Relaxed crystal structures

BaWO4 (Cmc21), relaxed in r2SCAN:
{"group": "Cmc2_1", "cell": {"a": 3.939, "b": 14.592, "c": 6.014}, "sites": [["Ba", "4a", 0, 0.1469, 0.17], ["W", "4a", 0, 0.4087, 0.1958], ["O", "4a", 0, 0.3126, 0.3918], ["O", "4a", 0, 0.3331, 0.9637], ["O", "4a", 0, 0.4841, 0.5045], ["O", "4a", 0, 0.9213, 0.2144]]}

BaTa2O6 (P-31m), relaxed in PBE0:
{"group": "P-31m", "cell": {"a": 5.346, "c": 5.7}, "sites": [["Ba", "1a", 0, 0, 0], ["Ta", "2d", "1/3", "2/3", 0.5], ["O", "6k", 0.3946, 0, 0.6952]]}
